Relaxed structures: PtCuPS2

In PtCuPS2, every S atom was replaced by O or Te. Each began in the structure of PtCuPS2, and the atoms and the lattice relaxed within its symmetry.

PtCuPS2 (Cmc21), relaxed in r2SCAN (VASP):
{"group": "Cmc2_1", "cell": {"a": 3.684, "b": 15.699, "c": 5.732}, "sites": [["Cu", "4a", 0, 0.0501, 0.9969], ["P", "4a", 0, 0.2687, 0.5867], ["Pt", "4a", 0, 0.3176, 0.9794], ["S", "4a", 0, 0.0847, 0.3758], ["S", "4a", 0, 0.3782, 0.3685]]}

PtCuPS2 (Cmc21), relaxed in r2SCAN-L (VASP):
{"group": "Cmc2_1", "cell": {"a": 3.703, "b": 15.785, "c": 5.762}, "sites": [["Cu", "4a", 0, 0.0495, 0.9974], ["P", "4a", 0, 0.2688, 0.5863], ["Pt", "4a", 0, 0.3176, 0.979], ["S", "4a", 0, 0.0846, 0.3756], ["S", "4a", 0, 0.3782, 0.3689]]}

PtCuPS2 (Cmc21), relaxed in optB88-vdW (SIESTA):
{"group": "Cmc2_1", "cell": {"a": 3.74, "b": 15.917, "c": 5.814}, "sites": [["Cu", "4a", 0, 0.0499, 0.9974], ["P", "4a", 0, 0.2684, 0.5876], ["Pt", "4a", 0, 0.3176, 0.9792], ["S", "4a", 0, 0.0852, 0.3768], ["S", "4a", 0, 0.3789, 0.3663]]}

PtCuPO2 (Cmc21), relaxed in PBEsol (VASP):
{"group": "Cmc2_1", "cell": {"a": 3.354, "b": 15.135, "c": 5.199}, "sites": [["Cu", "4a", 0, 0.0012, 0.1308], ["O", "4a", 0, 0.0859, 0.383], ["O", "4a", 0, 0.359, 0.3366], ["P", "4a", 0, 0.2773, 0.5191], ["Pt", "4a", 0, 0.3204, 0.9376]]}

PtCuPTe2 (Cmc21), relaxed in PBEsol (VASP):
{"group": "Cmc2_1", "cell": {"a": 3.966, "b": 17.197, "c": 6.194}, "sites": [["Cu", "4a", 0, 0.0474, 0.5126], ["P", "4a", 0, 0.2617, 0.8912], ["Pt", "4a", 0, 0.3091, 0.5201], ["Te", "4a", 0, 0.0914, 0.1297], ["Te", "4a", 0, 0.3793, 0.1392]]}

PtCuPTe2 (Cmc21), relaxed in r2SCAN-L (VASP):
{"group": "Cmc2_1", "cell": {"a": 4.002, "b": 17.431, "c": 6.287}, "sites": [["Cu", "4a", 0, 0.0487, 0.9899], ["P", "4a", 0, 0.2624, 0.6053], ["Pt", "4a", 0, 0.3098, 0.979], ["Te", "4a", 0, 0.0897, 0.3718], ["Te", "4a", 0, 0.3781, 0.3611]]}

PtCuPTe2 (Cmc21), relaxed in optB88-vdW (SIESTA):
{"group": "Cmc2_1", "cell": {"a": 4.041, "b": 17.777, "c": 6.357}, "sites": [["Cu", "4a", 0, 0.0471, 0.9895], ["P", "4a", 0, 0.2619, 0.6069], ["Pt", "4a", 0, 0.3079, 0.9781], ["Te", "4a", 0, 0.0907, 0.3724], ["Te", "4a", 0, 0.3779, 0.3603]]}
